Relaxed structures: Pm-3m K3OI(110) on I-42d CuInSe2(101)

3 cells of K3OI(110) on 3 of CuInSe2(101), with [1-10] along [11-1]; the film is strained by +0.5% and −4.5% in the plane and +1.7% along its normal. The learned potential PET-MAD placed the film on the substrate, for up to three pairs of terminations. DFT then relaxed up to 6 Å on each side of the interface, with the rest of the substrate held and the rest of the film rigid, and the same atoms of each slab alone.

The interface (30 Cu, 15 I, 30 In, 45 K, 15 O and 60 Se atoms), relaxed in r2SCAN+rVV10:
195
Lattice="-2.893 6.4874 0 -14.4651 -6.4874 0 0 0 60.48" pbc="T T F"
Se -12.857 -4.429 7.624
Se -9.964 2.059 7.624
Se -4.178 2.059 7.624
Cu -14.464 -5.808 8.398
Cu -11.571 0.68 8.398
Cu -5.785 0.68 8.398
Cu -14.17 -3.112 8.993
Cu -8.384 -3.112 8.993
Cu -5.491 3.376 8.993
Se -13.161 -0.758 9.172
Se -7.375 -0.758 9.172
Se -4.482 5.729 9.172
In -11.69 -5.101 9.816
In -8.797 1.387 9.816
In -3.011 1.387 9.816
Se -15.82 -3.203 10.631
Se -10.034 -3.203 10.631
Se -7.141 3.284 10.631
In -11.594 -1.179 11.22
In -5.808 -1.179 11.22
In -2.915 5.309 11.22
Se -13.01 -5.686 12.022
Se -10.117 0.802 12.022
Se -4.331 0.802 12.022
Cu -14.465 -3.834 12.514
Cu -8.679 -3.834 12.514
Cu -5.786 2.654 12.514
Se -13.193 -1.889 13.162
Se -7.407 -1.889 13.162
Se -4.514 4.598 13.162
Cu -14.465 0.055 13.809
Cu -8.679 0.055 13.809
Cu -2.893 0.055 13.809
Se -13.019 1.922 14.3
Se -7.233 1.922 14.3
Se -1.447 1.921 14.3
In -11.572 -2.544 15.104
In -5.786 -2.544 15.104
In -2.893 3.944 15.104
Se -15.737 -0.599 15.751
Se -9.951 -0.599 15.751
Se -4.165 -0.599 15.751
In -14.465 -5.142 16.399
In -11.572 1.345 16.399
In -5.786 1.345 16.399
Se -13.019 -3.12 17.202
Se -7.233 -3.12 17.202
Se -4.34 3.368 17.202
Cu -14.465 -1.253 17.693
Cu -8.679 -1.253 17.693
Cu -2.893 -1.253 17.693
Se -13.193 0.691 18.341
Se -7.407 0.691 18.341
Se -1.621 0.691 18.341
Cu -11.572 -3.852 18.988
Cu -8.679 2.635 18.988
Cu -2.893 2.635 18.988
Se -15.912 -1.986 19.479
Se -10.126 -1.986 19.479
Se -7.233 4.502 19.479
In -14.465 -6.451 20.283
In -11.572 0.037 20.283
In -5.786 0.037 20.283
Se -12.844 -4.506 20.93
Se -9.951 1.981 20.93
Se -4.165 1.981 20.93
In -14.465 -2.562 21.577
In -8.679 -2.562 21.577
In -5.786 3.926 21.577
Se -13.019 -0.54 22.381
Se -7.233 -0.54 22.381
Se -1.447 -0.54 22.381
Cu -11.572 -5.16 22.872
Cu -8.679 1.327 22.872
Cu -2.893 1.327 22.872
Se -10.3 -3.216 23.519
Se -7.407 3.271 23.519
Se -1.621 3.271 23.519
Cu -11.572 -1.272 24.167
Cu -5.786 -1.272 24.167
Cu -2.893 5.216 24.167
Se -15.912 0.595 24.658
Se -10.126 0.595 24.658
Se -4.34 0.595 24.658
In -14.465 -3.87 25.462
In -8.679 -3.87 25.462
In -5.786 2.617 25.462
Se -12.844 -1.926 26.109
Se -7.058 -1.926 26.109
Se -4.165 4.561 26.109
In -14.465 0.018 26.756
In -8.679 0.018 26.756
In -2.893 0.018 26.756
Se -7.272 2.055 27.545
Se -1.484 2.058 27.529
Se -10.129 -4.436 27.579
Cu -5.857 -2.607 28.098
Cu -2.913 3.93 28.1
Cu -11.57 -2.533 28.158
Se -4.568 -0.63 28.646
Se -16.076 -0.619 28.7
Se -10.299 -0.534 28.726
Cu -14.584 -5.259 29.323
Cu -5.949 1.209 29.362
Cu -11.643 1.436 29.523
Se -4.539 3.172 29.694
Se -13.25 -3.289 29.763
Se -10.08 3.22 29.981
In -3.01 -1.245 30.631
In -8.559 -1.112 30.633
In -10.861 -3.566 30.712
In -14.461 -1.152 30.717
In -2.528 2.82 31.187
Se -1.28 0.611 31.318
Se -12.815 0.638 31.525
Se -6.972 0.711 31.459
In -8.688 2.534 32.233
Se -10.202 -1.866 32.509
Se -16.028 -1.859 32.649
Se -4.239 -1.845 32.74
O -9.623 2.393 33.954
K -7.275 -1.567 34.13
K -11.63 -4.448 34.413
K -1.788 -0.205 34.477
K -11.419 0.644 34.742
K -5.799 3.153 35.298
K -15.924 -1.118 35.871
O -13.71 0.347 36.041
O -4 4.593 36.175
I -14.536 -4.282 36.354
I -5.031 -0.037 36.429
I -9.697 -1.98 36.502
K -12.884 -1.388 37.824
K -3.214 2.845 37.902
K -11.401 -4.695 38.049
K -1.809 -0.428 38.109
K -8.106 0.649 38.121
K -6.719 -2.527 38.193
K -14.601 -4.111 39.878
O -12.205 -3.011 39.932
O -7.391 -0.883 39.899
I -6.491 3.389 39.922
K -9.854 -1.965 39.996
I -16.043 -0.884 39.981
K -4.937 0.214 39.956
I -11.185 1.305 39.995
O -2.579 1.287 39.957
K -11.486 -4.658 41.819
K -6.664 -2.495 41.819
K -12.932 -1.414 41.819
K -1.843 -0.333 41.819
K -8.111 0.749 41.819
K -3.289 2.911 41.819
I -14.62 -4.117 43.711
I -9.798 -1.955 43.711
K -16.067 -0.873 43.711
O -13.656 0.208 43.711
I -4.977 0.208 43.711
K -11.245 1.289 43.711
O -8.834 2.37 43.711
K -6.423 3.452 43.711
O -4.012 4.533 43.711
K -11.486 -4.658 45.602
K -6.664 -2.495 45.602
K -12.932 -1.414 45.602
K -1.843 -0.333 45.602
K -8.111 0.749 45.602
K -3.289 2.911 45.602
K -14.62 -4.117 47.493
O -12.209 -3.036 47.493
K -9.798 -1.955 47.493
I -16.067 -0.873 47.493
O -7.388 -0.873 47.493
K -4.977 0.208 47.493
I -11.245 1.289 47.493
O -2.566 1.289 47.493
I -6.423 3.452 47.493
K -11.448 -4.75 49.264
K -6.627 -2.588 49.264
K -1.805 -0.425 49.264
K -12.883 -1.538 49.533
K -8.061 0.624 49.533
K -3.239 2.786 49.533
I -14.527 -4.334 51.208
I -9.705 -2.172 51.208
I -4.883 -0.009 51.208
O -13.677 0.241 51.245
O -8.855 2.403 51.245
O -4.033 4.566 51.245
K -15.933 -1.169 51.29
K -11.112 0.994 51.29
K -6.29 3.156 51.29
K -11.494 -4.638 52.866
K -6.673 -2.476 52.866
K -1.851 -0.313 52.866

The strained slab of Pm-3m K3OI(110) alone (15 I, 45 K and 15 O atoms), relaxed in r2SCAN+rVV10:
75
Lattice="-2.893 6.4874 0 -14.4651 -6.4874 0 0 0 32" pbc="T T F"
K -11.526 -4.582 6.89
K -6.703 -2.42 6.889
K -1.88 -0.254 6.889
K -15.957 -1.126 8.411
K -11.135 1.035 8.409
K -6.313 3.199 8.406
I -14.544 -4.303 8.52
I -9.721 -2.142 8.517
I -4.9 0.022 8.515
O -13.693 0.282 8.454
O -8.871 2.444 8.453
O -4.05 4.609 8.452
K -12.892 -1.513 10.175
K -8.072 0.651 10.176
K -3.254 2.814 10.176
K -11.449 -4.758 10.47
K -6.626 -2.597 10.47
K -1.805 -0.429 10.468
K -14.627 -4.112 12.225
O -12.223 -3.016 12.204
K -9.804 -1.951 12.222
I -16.061 -0.898 12.225
O -7.401 -0.854 12.204
K -4.983 0.211 12.22
I -11.238 1.263 12.224
O -2.581 1.309 12.204
I -6.416 3.426 12.224
K -11.498 -4.642 14.099
K -6.677 -2.479 14.099
K -12.945 -1.398 14.099
K -1.855 -0.317 14.099
K -8.123 0.764 14.099
K -3.302 2.927 14.099
I -14.633 -4.101 15.99
I -9.811 -1.939 15.99
K -16.079 -0.858 15.99
O -13.668 0.224 15.99
I -4.989 0.224 15.99
K -11.257 1.305 15.99
O -8.847 2.386 15.99
K -6.436 3.467 15.99
O -4.025 4.549 15.99
K -11.498 -4.642 17.881
K -6.677 -2.479 17.881
K -12.945 -1.398 17.881
K -1.855 -0.317 17.881
K -8.123 0.764 17.881
K -3.302 2.927 17.881
K -14.633 -4.101 19.772
O -12.222 -3.02 19.772
K -9.811 -1.939 19.772
I -16.079 -0.858 19.772
O -7.4 -0.858 19.772
K -4.989 0.224 19.772
I -11.257 1.305 19.772
O -2.578 1.305 19.772
I -6.436 3.467 19.772
K -11.461 -4.735 21.543
K -6.639 -2.572 21.543
K -1.817 -0.41 21.543
K -12.895 -1.523 21.812
K -8.073 0.64 21.812
K -3.252 2.802 21.812
I -14.539 -4.319 23.487
I -9.717 -2.156 23.487
I -4.896 0.006 23.487
O -13.689 0.257 23.524
O -8.868 2.419 23.524
O -4.046 4.582 23.524
K -15.946 -1.153 23.57
K -11.124 1.009 23.57
K -6.303 3.172 23.57
K -11.507 -4.623 25.145
K -6.685 -2.46 25.145
K -1.863 -0.298 25.145

The interface (30 Cu, 15 I, 30 In, 45 K, 15 O and 60 Se atoms), relaxed in r2SCAN+rVV10:
195
Lattice="-2.893 6.4874 0 -14.4651 -6.4874 0 0 0 60.48" pbc="T T F"
Se -13.08 -0.687 7.657
Se -7.294 -0.687 7.657
Se -4.401 5.8 7.657
Se -15.65 -3.128 8.825
Se -9.864 -3.128 8.825
Se -6.971 3.359 8.825
In -14.028 1.174 9.033
In -8.242 1.174 9.033
In -2.456 1.174 9.033
In -11.549 -1.331 9.6
In -5.763 -1.331 9.6
In -2.87 5.156 9.6
Se -13.145 -5.708 10.561
Se -10.252 0.78 10.561
Se -4.466 0.78 10.561
Cu -14.609 -3.773 10.882
Cu -8.823 -3.773 10.882
Cu -5.93 2.715 10.882
Se -13.173 -1.92 11.595
Se -7.387 -1.92 11.595
Se -4.494 4.567 11.595
Cu -14.447 0.029 12.224
Cu -8.661 0.029 12.224
Cu -2.875 0.029 12.224
Se -13.031 1.921 12.752
Se -7.245 1.921 12.752
Se -1.458 1.921 12.752
In -11.572 -2.544 13.546
In -5.786 -2.544 13.546
In -2.893 3.944 13.546
Se -15.737 -0.599 14.194
Se -9.951 -0.599 14.194
Se -4.165 -0.599 14.194
In -14.465 -5.142 14.841
In -11.572 1.345 14.841
In -5.786 1.345 14.841
Se -13.019 -3.12 15.645
Se -7.233 -3.12 15.645
Se -4.34 3.368 15.645
Cu -14.465 -1.253 16.136
Cu -8.679 -1.253 16.136
Cu -2.893 -1.253 16.136
Se -13.193 0.691 16.783
Se -7.407 0.691 16.783
Se -1.621 0.691 16.783
Cu -11.572 -3.852 17.43
Cu -8.679 2.635 17.43
Cu -2.893 2.635 17.43
Se -15.912 -1.986 17.921
Se -10.126 -1.986 17.921
Se -7.233 4.502 17.921
In -14.465 -6.451 18.725
In -11.572 0.037 18.725
In -5.786 0.037 18.725
Se -12.844 -4.506 19.372
Se -9.951 1.981 19.372
Se -4.165 1.981 19.372
In -14.465 -2.562 20.02
In -8.679 -2.562 20.02
In -5.786 3.926 20.02
Se -13.019 -0.54 20.824
Se -7.233 -0.54 20.824
Se -1.447 -0.54 20.824
Cu -11.572 -5.16 21.315
Cu -8.679 1.327 21.315
Cu -2.893 1.327 21.315
Se -10.3 -3.216 21.962
Se -7.407 3.271 21.962
Se -1.621 3.271 21.962
Cu -11.572 -1.272 22.609
Cu -5.786 -1.272 22.609
Cu -2.893 5.216 22.609
Se -15.912 0.595 23.1
Se -10.126 0.595 23.1
Se -4.34 0.595 23.1
In -14.465 -3.87 23.904
In -8.679 -3.87 23.904
In -5.786 2.617 23.904
Se -12.844 -1.926 24.551
Se -7.058 -1.926 24.551
Se -4.165 4.561 24.551
In -14.465 0.018 25.199
In -8.679 0.018 25.199
In -2.893 0.018 25.199
Se -10.126 -4.447 26.002
Se -7.233 2.041 26.002
Se -1.447 2.041 26.002
Cu -11.572 -2.58 26.493
Cu -5.786 -2.58 26.493
Cu -2.893 3.907 26.493
Se -16.086 -0.636 27.141
Se -10.3 -0.636 27.141
Se -4.514 -0.636 27.141
Cu -14.45 -5.173 27.759
Cu -11.567 1.307 27.771
Cu -5.778 1.314 27.771
Se -13.013 -3.323 28.279
Se -10.127 3.168 28.263
Se -4.315 3.152 28.289
In -14.479 -1.319 29.068
In -8.689 -1.304 29.078
In -5.785 5.163 29.058
Se -12.919 0.707 29.686
Se -7.085 0.7 29.715
Se -1.313 0.687 29.679
In -8.748 2.626 30.408
In -11.688 -3.88 30.465
In -2.973 2.573 30.467
Se -16.006 -1.791 31.193
Se -10.249 -1.766 31.186
Se -4.424 -1.758 31.198
Cu -11.235 0.512 31.246
Cu -14.119 -5.952 31.272
Cu -5.457 0.616 31.361
Cu -8.626 -3.15 31.944
Cu -5.726 3.26 31.923
Cu -14.463 -3.205 32.086
Se -9.952 1.872 32.602
Se -12.843 -4.647 32.685
Se -4.104 1.911 32.717
K -3.117 5.49 34.423
K -12.809 1.114 34.478
K -7.804 3.305 34.589
K -8.279 -2.315 35.731
K -3.512 -0.079 35.82
K -13.115 -4.496 36.013
O -10.532 -3.733 36.176
O -5.736 -1.535 36.169
I -14.551 -1.333 36.235
O -0.937 0.587 36.152
I -9.704 0.846 36.353
I -4.904 3.079 36.403
K -11.328 -1.927 37.821
K -6.55 0.231 37.847
K -1.737 2.382 37.832
K -12.768 1.303 38.113
K -8.019 3.485 38.142
K -3.174 5.625 38.111
K -14.453 -1.489 39.835
I -13.02 -4.707 39.936
O -12.043 -0.425 39.921
K -9.632 0.667 39.885
O -7.224 1.75 39.931
K -4.817 2.842 39.902
O -2.391 3.909 39.919
I -8.203 -2.548 39.984
I -3.381 -0.373 39.968
K -11.325 -2.028 41.783
K -6.503 0.134 41.783
K -12.771 1.216 41.783
K -1.681 2.297 41.783
K -7.95 3.378 41.783
K -3.128 5.54 41.783
K -13.012 -4.731 43.674
O -10.601 -3.65 43.674
K -8.191 -2.569 43.674
I -14.459 -1.488 43.674
O -5.78 -1.488 43.674
K -3.369 -0.406 43.674
I -9.637 0.675 43.674
O -0.958 0.675 43.674
I -4.815 2.837 43.674
K -11.325 -2.028 45.565
K -6.503 0.134 45.565
K -12.771 1.216 45.565
K -1.681 2.297 45.565
K -7.95 3.378 45.565
K -3.128 5.54 45.565
I -13.012 -4.731 47.456
I -8.191 -2.569 47.456
K -14.459 -1.488 47.456
O -12.048 -0.406 47.456
I -3.369 -0.406 47.456
K -9.637 0.675 47.456
O -7.226 1.756 47.456
K -4.815 2.837 47.456
O -2.405 3.919 47.456
K -12.809 1.308 49.227
K -7.987 3.471 49.227
K -3.166 5.633 49.227
K -11.375 -1.904 49.496
K -6.553 0.259 49.496
K -1.731 2.421 49.496
O -10.58 -3.683 51.208
O -5.759 -1.521 51.208
I -14.552 -1.27 51.172
O -0.937 0.642 51.208
I -9.731 0.892 51.172
I -4.909 3.054 51.172
K -13.146 -4.436 51.254
K -8.324 -2.273 51.254
K -3.502 -0.111 51.254
K -12.763 1.196 52.829
K -7.941 3.359 52.829
K -3.12 5.521 52.829
